Relaxed structures: R-3m LiCoO2(0001) on Pca21 HfO2(110)

10 cells of LiCoO2(0001) on 2 of HfO2(110), with [1-100] along [001]; the film is strained by +3.8% and +3.3% in the plane and −2.4% along its normal. The learned potential PET-MAD placed the film on the substrate, for up to three pairs of terminations. DFT then relaxed up to 6 Å on each side of the interface, with the rest of the substrate held and the rest of the film rigid, and the same atoms of each slab alone.

The interface (40 Co, 40 Hf, 40 Li and 160 O atoms), relaxed in r2SCAN+rVV10:
280
Lattice="5.0371 0 0 0 14.4806 0 0 0 50.4" pbc="T T F"
O 3.401 0.472 7.604
O 1.214 3.314 7.572
O 3.401 7.713 7.604
O 1.214 10.554 7.572
O 3.82 3.242 7.748
O 3.82 10.482 7.748
Hf 4.978 1.577 8.049
Hf 0.032 4.904 8.016
Hf 4.978 8.818 8.049
Hf 0.032 12.144 8.016
O 0.848 6.813 8.095
O 0.848 14.053 8.095
O 3.265 5.319 8.907
O 3.265 12.559 8.907
Hf 2.527 3.36 9.325
Hf 2.541 7.155 9.348
Hf 2.527 10.6 9.325
Hf 2.541 14.396 9.348
O 1.272 1.675 9.674
O 1.272 8.915 9.674
O 3.815 1.631 9.783
O 0.751 4.509 9.776
O 3.815 8.872 9.783
O 0.751 11.749 9.776
O 1.259 6.786 11.149
O 1.259 14.026 11.149
O 3.223 3.944 11.197
O 3.223 11.184 11.197
O 3.778 6.698 11.29
O 3.778 13.939 11.29
Hf 0.021 1.244 11.462
Hf 0.021 8.484 11.462
Hf 5.015 5.037 11.609
Hf 5.015 12.277 11.609
O 0.703 3.073 12.058
O 0.703 10.313 12.058
O 3.213 1.577 12.502
O 3.213 8.817 12.502
Hf 2.522 6.875 13.008
Hf 2.522 14.115 13.008
Hf 2.522 3.377 13.136
Hf 2.522 10.617 13.136
O 1.261 5.201 13.282
O 1.261 12.441 13.282
O 0.694 0.687 13.357
O 3.779 5.086 13.392
O 0.694 7.927 13.357
O 3.779 12.326 13.392
O 3.213 0.195 14.832
O 1.261 3.036 14.797
O 3.213 7.435 14.832
O 1.261 10.276 14.797
O 3.779 2.921 14.907
O 3.779 10.162 14.907
Hf 0.003 4.745 15.053
Hf 0.003 11.985 15.053
Hf 0.003 1.247 15.181
Hf 0.003 8.488 15.181
O 0.694 6.545 15.687
O 0.694 13.785 15.687
O 3.213 5.05 16.119
O 3.213 12.291 16.119
Hf 2.522 3.107 16.625
Hf 2.522 10.348 16.625
Hf 2.522 6.85 16.753
Hf 2.522 14.091 16.753
O 1.261 1.434 16.899
O 1.261 8.674 16.899
O 3.779 1.319 17.009
O 0.694 4.16 16.974
O 3.779 8.559 17.009
O 0.694 11.401 16.974
O 3.213 3.668 18.45
O 1.261 6.509 18.414
O 3.213 10.908 18.45
O 1.261 13.749 18.414
O 3.779 6.394 18.525
O 3.779 13.635 18.525
Hf 0.003 0.978 18.67
Hf 0.003 8.218 18.67
Hf 0.003 4.721 18.798
Hf 0.003 11.961 18.798
O 0.693 2.778 19.294
O 0.695 10.017 19.301
O 3.233 1.283 19.779
O 3.233 8.52 19.779
Hf 2.52 13.822 20.248
Hf 2.522 6.573 20.256
Hf 2.527 3.106 20.365
Hf 2.526 10.33 20.363
O 1.245 4.926 20.54
O 1.247 12.158 20.533
O 0.687 0.36 20.606
O 3.765 4.809 20.642
O 0.687 7.609 20.617
O 3.762 12.029 20.626
O 1.275 2.753 21.975
O 1.289 9.985 21.998
O 3.757 2.71 22.134
O 3.209 7.043 22.115
O 3.218 14.254 22.091
O 3.777 9.94 22.159
Hf 0.012 11.695 22.287
Hf 4.956 0.968 22.403
Hf 0.007 4.46 22.351
Hf 4.999 8.225 22.427
O 0.695 6.262 23.105
O 0.67 13.468 23.085
O 3.33 4.793 23.734
O 3.363 12.059 23.706
Hf 2.45 2.809 23.835
O 1.247 1.135 23.92
Hf 2.487 10.096 23.872
O 1.244 8.441 24.021
O 0.727 3.75 24.101
Hf 2.488 6.7 24.062
O 0.783 11.118 24.09
Hf 2.462 13.943 24.066
O 3.698 1.109 24.153
O 3.729 8.307 24.188
Li 5.012 12.588 24.916
Li 4.674 4.526 25.236
Li 0.092 1.611 25.31
Li 0.08 7.577 25.298
Li 0.256 10.135 25.461
O 2.058 13.258 26.147
O 2.067 7.263 26.3
O 2.129 10.214 26.277
O 4.587 0.122 26.387
O 2.034 1.671 26.397
O 4.52 3.045 26.449
O 2.062 4.467 26.45
O 4.562 5.956 26.39
O 4.581 11.67 26.413
O 4.623 8.821 26.515
Co 1.21 0.154 27.295
Co 1.246 11.719 27.268
Co 3.752 13.169 27.296
Co 3.7 1.587 27.362
Co 1.2 3.049 27.386
Co 3.694 4.48 27.412
Co 1.219 5.899 27.361
Co 3.738 7.361 27.383
Co 1.26 8.797 27.361
Co 3.75 10.262 27.377
O 2.886 0.106 28.287
O 0.364 1.545 28.343
O 2.911 8.808 28.347
O 0.455 10.295 28.312
O 2.885 11.738 28.271
O 0.397 13.137 28.262
O 2.873 3.03 28.377
O 0.362 4.5 28.384
O 2.876 5.94 28.361
O 0.388 7.384 28.354
Li 4.569 0.166 29.6
Li 2.034 1.581 29.613
Li 4.566 3.036 29.622
Li 2.029 4.475 29.635
Li 4.582 5.901 29.632
Li 2.059 7.36 29.636
Li 4.575 8.787 29.639
Li 2.066 10.278 29.623
Li 4.598 11.744 29.612
Li 2.079 13.181 29.589
O 1.223 0.133 30.905
O 3.741 1.581 30.905
O 1.223 3.029 30.905
O 3.741 4.477 30.905
O 1.223 5.925 30.905
O 3.741 7.373 30.905
O 1.223 8.821 30.905
O 3.741 10.269 30.905
O 1.223 11.717 30.905
O 3.741 13.165 30.905
Co 2.901 0.133 31.886
Co 0.382 1.581 31.886
Co 2.901 3.029 31.886
Co 0.382 4.477 31.886
Co 2.901 5.925 31.886
Co 0.382 7.373 31.886
Co 2.901 8.821 31.886
Co 0.382 10.269 31.886
Co 2.901 11.717 31.886
Co 0.382 13.165 31.886
O 4.579 0.132 32.866
O 2.061 1.58 32.866
O 4.579 3.028 32.866
O 2.061 4.476 32.866
O 4.579 5.924 32.866
O 2.061 7.372 32.866
O 4.579 8.82 32.866
O 2.061 10.268 32.866
O 4.579 11.716 32.866
O 2.061 13.164 32.866
Li 1.222 0.132 34.14
Li 3.74 1.581 34.14
Li 1.222 3.029 34.14
Li 3.74 4.477 34.14
Li 1.222 5.925 34.14
Li 3.74 7.373 34.14
Li 1.222 8.821 34.14
Li 3.74 10.269 34.14
Li 1.222 11.717 34.14
Li 3.74 13.165 34.14
O 2.902 0.133 35.413
O 0.383 1.581 35.413
O 2.902 3.029 35.413
O 0.383 4.477 35.413
O 2.902 5.925 35.413
O 0.383 7.373 35.413
O 2.902 8.821 35.413
O 0.383 10.269 35.413
O 2.902 11.717 35.413
O 0.383 13.165 35.413
Co 4.58 0.133 36.394
Co 2.062 1.581 36.394
Co 4.58 3.029 36.394
Co 2.062 4.477 36.394
Co 4.58 5.925 36.394
Co 2.062 7.373 36.394
Co 4.58 8.821 36.394
Co 2.062 10.269 36.394
Co 4.58 11.717 36.394
Co 2.062 13.165 36.394
O 1.221 0.132 37.374
O 3.74 1.58 37.374
O 1.221 3.028 37.374
O 3.74 4.476 37.374
O 1.221 5.924 37.374
O 3.74 7.372 37.374
O 1.221 8.82 37.374
O 3.74 10.268 37.374
O 1.221 11.716 37.374
O 3.74 13.164 37.374
Li 2.9 0.134 38.664
Li 0.381 1.581 38.679
Li 2.9 3.03 38.664
Li 0.381 4.477 38.679
Li 2.9 5.926 38.664
Li 0.381 7.373 38.679
Li 2.9 8.823 38.664
Li 0.381 10.27 38.679
Li 2.9 11.719 38.664
Li 0.381 13.166 38.679
O 4.608 0.134 39.956
O 2.046 1.582 39.974
O 4.608 3.03 39.956
O 2.046 4.478 39.974
O 4.608 5.926 39.956
O 2.046 7.374 39.974
O 4.608 8.823 39.956
O 2.046 10.27 39.974
O 4.608 11.719 39.956
O 2.046 13.167 39.974
Co 3.734 1.582 40.911
Co 3.734 4.478 40.911
Co 3.734 7.374 40.911
Co 3.734 10.27 40.911
Co 3.734 13.166 40.911
Co 1.241 0.133 40.97
Co 1.241 3.029 40.97
Co 1.241 5.926 40.97
Co 1.241 8.822 40.97
Co 1.241 11.718 40.97
O 2.933 0.134 41.882
O 0.349 1.581 41.945
O 2.933 3.03 41.882
O 0.349 4.477 41.945
O 2.933 5.926 41.882
O 0.349 7.373 41.945
O 2.933 8.822 41.882
O 0.349 10.269 41.945
O 2.933 11.719 41.882
O 0.349 13.165 41.945
Li 4.544 0.134 42.799
Li 4.544 3.03 42.799
Li 4.544 5.926 42.799
Li 4.544 8.822 42.799
Li 4.544 11.718 42.799

The strained slab of R-3m LiCoO2(0001) alone (40 Co, 40 Li and 80 O atoms), relaxed in r2SCAN+rVV10:
160
Lattice="5.0371 0 0 0 14.4806 0 0 0 30.72" pbc="T T F"
Li 0.412 1.589 6.705
Li 0.412 4.485 6.705
Li 0.412 7.381 6.705
Li 0.412 10.277 6.705
Li 0.412 13.173 6.705
O 4.62 0.141 7.561
O 2.038 1.588 7.617
O 4.62 3.037 7.561
O 2.037 4.485 7.618
O 4.62 5.933 7.561
O 2.038 7.381 7.618
O 4.62 8.829 7.561
O 2.038 10.277 7.618
O 4.62 11.725 7.561
O 2.037 13.173 7.617
Co 3.727 1.588 8.544
Co 3.727 4.485 8.545
Co 3.727 7.381 8.545
Co 3.727 10.277 8.544
Co 3.727 13.173 8.544
Co 1.237 0.14 8.591
Co 1.237 3.036 8.592
Co 1.237 5.933 8.592
Co 1.237 8.829 8.592
Co 1.236 11.725 8.592
O 2.919 0.14 9.54
O 2.919 3.036 9.54
O 2.919 5.933 9.54
O 2.919 8.829 9.54
O 2.919 11.725 9.54
O 0.365 1.588 9.56
O 0.365 4.484 9.56
O 0.365 7.381 9.56
O 0.365 10.277 9.56
O 0.365 13.173 9.559
Li 4.585 0.142 10.828
Li 2.058 1.589 10.847
Li 4.583 3.037 10.828
Li 2.058 4.485 10.847
Li 4.583 5.933 10.828
Li 2.058 7.381 10.847
Li 4.583 8.829 10.828
Li 2.058 10.277 10.847
Li 4.585 11.725 10.828
Li 2.061 13.174 10.847
O 1.227 0.139 12.126
O 3.745 1.587 12.126
O 1.227 3.035 12.126
O 3.745 4.483 12.126
O 1.227 5.931 12.126
O 3.745 7.379 12.126
O 1.227 8.828 12.126
O 3.745 10.276 12.126
O 1.227 11.724 12.126
O 3.745 13.172 12.126
Co 2.905 0.139 13.107
Co 0.387 1.587 13.107
Co 2.905 3.035 13.107
Co 0.387 4.483 13.107
Co 2.905 5.931 13.107
Co 0.387 7.379 13.107
Co 2.905 8.827 13.107
Co 0.387 10.275 13.107
Co 2.905 11.723 13.107
Co 0.387 13.172 13.107
O 4.583 0.138 14.087
O 2.065 1.586 14.087
O 4.583 3.034 14.087
O 2.065 4.482 14.087
O 4.583 5.93 14.087
O 2.065 7.378 14.087
O 4.583 8.826 14.087
O 2.065 10.275 14.087
O 4.583 11.723 14.087
O 2.065 13.171 14.087
Li 1.226 0.139 15.361
Li 3.744 1.587 15.361
Li 1.226 3.035 15.361
Li 3.744 4.483 15.361
Li 1.226 5.931 15.361
Li 3.744 7.379 15.361
Li 1.226 8.827 15.361
Li 3.744 10.275 15.361
Li 1.226 11.723 15.361
Li 3.744 13.171 15.361
O 2.906 0.139 16.634
O 0.387 1.587 16.634
O 2.906 3.035 16.634
O 0.387 4.483 16.634
O 2.906 5.931 16.634
O 0.387 7.379 16.634
O 2.906 8.828 16.634
O 0.387 10.276 16.634
O 2.906 11.724 16.634
O 0.387 13.172 16.634
Co 4.584 0.139 17.614
Co 2.066 1.587 17.614
Co 4.584 3.035 17.614
Co 2.066 4.483 17.614
Co 4.584 5.931 17.614
Co 2.066 7.379 17.614
Co 4.584 8.827 17.614
Co 2.066 10.275 17.614
Co 4.584 11.723 17.614
Co 2.066 13.172 17.614
O 1.225 0.138 18.595
O 3.744 1.586 18.595
O 1.225 3.034 18.595
O 3.744 4.482 18.595
O 1.225 5.93 18.595
O 3.744 7.378 18.595
O 1.225 8.826 18.595
O 3.744 10.275 18.595
O 1.225 11.723 18.595
O 3.744 13.171 18.595
Li 2.904 0.141 19.885
Li 0.385 1.588 19.899
Li 2.904 3.037 19.885
Li 0.385 4.484 19.899
Li 2.904 5.933 19.885
Li 0.385 7.38 19.899
Li 2.904 8.829 19.885
Li 0.385 10.276 19.899
Li 2.904 11.725 19.885
Li 0.385 13.172 19.899
O 4.612 0.141 21.177
O 2.05 1.589 21.195
O 4.612 3.037 21.177
O 2.05 4.485 21.195
O 4.612 5.933 21.177
O 2.05 7.381 21.195
O 4.612 8.829 21.177
O 2.05 10.277 21.195
O 4.612 11.725 21.177
O 2.05 13.173 21.195
Co 3.738 1.588 22.132
Co 3.738 4.484 22.132
Co 3.738 7.381 22.132
Co 3.738 10.277 22.132
Co 3.738 13.173 22.132
Co 1.245 0.14 22.191
Co 1.245 3.036 22.191
Co 1.245 5.932 22.191
Co 1.245 8.828 22.191
Co 1.245 11.724 22.191
O 2.937 0.141 23.103
O 2.937 3.037 23.103
O 2.937 5.933 23.103
O 2.937 8.829 23.103
O 2.937 11.725 23.103
O 0.353 1.587 23.166
O 0.353 4.483 23.166
O 0.353 7.379 23.166
O 0.353 10.275 23.166
O 0.353 13.171 23.166
Li 4.548 0.14 24.02
Li 4.548 3.036 24.02
Li 4.548 5.932 24.02
Li 4.548 8.829 24.02
Li 4.548 11.725 24.02

The interface (40 Co, 40 Hf, 40 Li and 160 O atoms), relaxed in r2SCAN+rVV10:
280
Lattice="5.0371 0 0 0 14.4806 0 0 0 50.4" pbc="T T F"
O 2.795 5.448 7.26
O 2.795 12.689 7.26
Hf 2.341 3.586 8.026
Hf 2.341 10.826 8.026
O 1.345 1.646 8.147
O 3.802 1.599 8.145
O 3.802 8.839 8.145
O 1.345 8.886 8.147
Hf 2.594 7.216 8.194
Hf 2.594 14.456 8.194
O 0.573 4.338 8.306
O 0.573 11.579 8.306
O 1.236 6.777 9.647
O 1.236 14.017 9.647
O 3.14 4.017 9.732
O 3.14 11.258 9.732
Hf 0.006 1.331 9.77
O 3.785 6.713 9.801
Hf 0.006 8.572 9.77
O 3.785 13.953 9.801
Hf 0.004 5.002 10.087
Hf 0.004 12.242 10.087
O 0.665 3.06 10.608
O 0.665 10.3 10.608
O 3.188 1.602 10.963
O 3.188 8.843 10.963
Hf 2.492 6.926 11.546
Hf 2.492 14.167 11.546
Hf 2.506 3.368 11.676
Hf 2.506 10.608 11.676
O 1.266 5.207 11.8
O 1.266 12.447 11.8
O 0.689 0.696 11.853
O 3.778 5.075 11.902
O 0.689 7.936 11.853
O 3.778 12.315 11.902
O 3.213 0.195 13.35
O 1.261 3.036 13.314
O 3.213 7.435 13.35
O 1.261 10.276 13.314
O 3.779 2.921 13.425
O 3.779 10.162 13.425
Hf 0.003 4.745 13.57
Hf 0.003 11.985 13.57
Hf 0.003 1.247 13.698
Hf 0.003 8.488 13.698
O 0.694 6.545 14.204
O 0.694 13.785 14.204
O 3.213 5.05 14.637
O 3.213 12.291 14.637
Hf 2.522 3.107 15.143
Hf 2.522 10.348 15.143
Hf 2.522 6.85 15.27
Hf 2.522 14.091 15.27
O 1.261 1.434 15.416
O 1.261 8.674 15.416
O 3.779 1.319 15.526
O 0.694 4.16 15.491
O 3.779 8.559 15.526
O 0.694 11.401 15.491
O 1.261 6.509 16.932
O 1.261 13.749 16.932
O 3.213 3.668 16.967
O 3.779 6.394 17.042
O 3.213 10.908 16.967
O 3.779 13.635 17.042
Hf 0.003 0.978 17.187
Hf 0.003 8.218 17.187
Hf 0.003 4.721 17.315
Hf 0.003 11.961 17.315
O 0.694 2.778 17.821
O 0.694 10.018 17.821
O 3.213 1.283 18.254
O 3.213 8.523 18.254
Hf 2.522 6.581 18.76
Hf 2.522 13.821 18.76
Hf 2.522 3.083 18.888
Hf 2.522 10.323 18.888
O 1.261 4.907 19.033
O 1.261 12.147 19.033
O 0.694 0.393 19.108
O 3.779 4.792 19.143
O 0.694 7.634 19.108
O 3.779 12.032 19.143
O 1.266 2.723 20.54
O 3.217 7.131 20.597
O 1.238 9.988 20.556
O 3.2 14.401 20.616
O 3.78 2.609 20.667
O 3.749 9.841 20.699
Hf 0.007 4.45 20.777
Hf 5.019 11.686 20.823
Hf 5.034 0.914 20.927
Hf 5.034 8.193 20.913
O 0.678 6.237 21.434
O 0.652 13.48 21.436
O 3.225 4.741 21.842
O 3.151 11.985 21.797
Hf 2.503 2.806 22.353
Hf 2.479 10.099 22.443
Hf 2.538 6.52 22.514
O 1.269 1.077 22.62
O 1.293 8.309 22.571
Hf 2.527 13.754 22.561
O 0.743 3.927 22.652
O 0.701 11.191 22.749
O 3.763 1.094 22.91
O 3.778 8.272 22.865
O 3.846 13.377 24.133
O 3.192 3.494 24.185
O 3.33 10.726 24.159
O 3.776 6.149 24.271
O 1.285 6.18 24.26
Hf 0.105 7.828 24.321
O 1.277 13.417 24.255
Hf 0.072 0.565 24.405
Hf 4.981 4.285 24.449
Hf 0.017 11.557 24.643
O 0.714 2.454 24.727
O 0.813 9.633 24.727
Li 2.545 4.972 25.214
Li 2.488 2.178 25.309
Li 2.627 13.15 25.522
Li 2.439 10.079 25.575
Li 2.736 7.127 25.652
O 4.492 1.346 26.579
O 4.636 4.412 26.643
O 4.602 7.38 26.597
O 2.006 0.063 26.671
O 2.113 8.689 26.743
O 4.508 10.287 26.737
O 1.963 11.636 26.666
O 4.532 12.992 26.66
O 2.092 2.995 26.805
O 2.105 5.832 26.785
Co 3.679 0.026 27.628
Co 1.197 1.492 27.63
Co 3.747 2.933 27.638
Co 1.254 4.396 27.7
Co 3.781 5.848 27.659
Co 1.237 7.298 27.685
Co 3.742 8.762 27.676
Co 1.166 10.193 27.678
Co 3.676 11.637 27.699
Co 1.15 13.081 27.653
O 0.324 0.045 28.61
O 2.883 1.496 28.611
O 0.382 2.926 28.625
O 2.969 4.395 28.653
O 0.39 5.862 28.651
O 2.93 7.278 28.655
O 0.382 8.746 28.652
O 2.848 10.176 28.671
O 0.326 11.633 28.659
O 2.815 13.097 28.659
Li 2.03 0.02 29.915
Li 4.575 1.489 29.914
Li 2.046 2.916 29.932
Li 4.586 4.385 29.935
Li 2.065 5.86 29.949
Li 4.582 7.292 29.94
Li 2.042 8.769 29.941
Li 4.551 10.193 29.948
Li 2.03 11.652 29.934
Li 4.532 13.098 29.926
O 3.727 0.05 31.219
O 1.209 1.498 31.219
O 3.727 2.946 31.219
O 1.209 4.394 31.219
O 3.727 5.842 31.219
O 1.209 7.29 31.219
O 3.727 8.738 31.219
O 1.209 10.186 31.219
O 3.727 11.634 31.219
O 1.209 13.082 31.219
Co 0.369 0.05 32.199
Co 2.887 1.498 32.199
Co 0.369 2.946 32.199
Co 2.887 4.394 32.199
Co 0.369 5.842 32.199
Co 2.887 7.29 32.199
Co 0.369 8.738 32.199
Co 2.887 10.186 32.199
Co 0.369 11.634 32.199
Co 2.887 13.082 32.199
O 2.047 0.049 33.179
O 4.565 1.497 33.179
O 2.047 2.945 33.179
O 4.565 4.393 33.179
O 2.047 5.841 33.179
O 4.565 7.289 33.179
O 2.047 8.737 33.179
O 4.565 10.185 33.179
O 2.047 11.633 33.179
O 4.565 13.081 33.179
Li 3.726 0.05 34.453
Li 1.208 1.498 34.453
Li 3.726 2.946 34.453
Li 1.208 4.394 34.453
Li 3.726 5.842 34.453
Li 1.208 7.29 34.453
Li 3.726 8.738 34.453
Li 1.208 10.186 34.453
Li 3.726 11.634 34.453
Li 1.208 13.082 34.453
O 0.369 0.05 35.727
O 2.888 1.498 35.727
O 0.369 2.946 35.727
O 2.888 4.394 35.727
O 0.369 5.842 35.727
O 2.888 7.29 35.727
O 0.369 8.738 35.727
O 2.888 10.186 35.727
O 0.369 11.634 35.727
O 2.888 13.082 35.727
Co 2.048 0.05 36.707
Co 4.566 1.498 36.707
Co 2.048 2.946 36.707
Co 4.566 4.394 36.707
Co 2.048 5.842 36.707
Co 4.566 7.29 36.707
Co 2.048 8.738 36.707
Co 4.566 10.186 36.707
Co 2.048 11.634 36.707
Co 4.566 13.082 36.707
O 3.726 0.049 37.687
O 1.207 1.497 37.687
O 3.726 2.945 37.687
O 1.207 4.393 37.687
O 3.726 5.841 37.687
O 1.207 7.289 37.687
O 3.726 8.737 37.687
O 1.207 10.185 37.687
O 3.726 11.633 37.687
O 1.207 13.081 37.687
Li 0.368 0.051 38.977
Li 2.885 1.498 38.992
Li 0.368 2.947 38.977
Li 2.885 4.394 38.992
Li 0.368 5.844 38.977
Li 2.885 7.291 38.992
Li 0.368 8.74 38.977
Li 2.885 10.187 38.992
Li 0.368 11.636 38.977
Li 2.885 13.083 38.992
O 2.076 0.051 40.269
O 4.55 1.499 40.288
O 2.076 2.947 40.269
O 4.55 4.395 40.288
O 2.076 5.844 40.269
O 4.55 7.291 40.288
O 2.076 8.74 40.269
O 4.55 10.188 40.288
O 2.076 11.636 40.269
O 4.55 13.084 40.288
Co 1.202 1.499 41.224
Co 1.202 4.395 41.224
Co 1.202 7.291 41.224
Co 1.202 10.187 41.224
Co 1.202 13.084 41.224
Co 3.745 0.05 41.284
Co 3.745 2.947 41.284
Co 3.745 5.843 41.284
Co 3.745 8.739 41.284
Co 3.745 11.635 41.284
O 0.4 0.051 42.196
O 0.4 2.947 42.196
O 0.4 5.843 42.196
O 0.4 8.74 42.196
O 0.4 11.636 42.196
O 2.854 1.498 42.259
O 2.854 4.394 42.259
O 2.854 7.29 42.259
O 2.854 10.186 42.259
O 2.854 13.082 42.259
Li 2.012 0.051 43.113
Li 2.012 2.947 43.113
Li 2.012 5.843 43.113
Li 2.012 8.739 43.113
Li 2.012 11.635 43.113
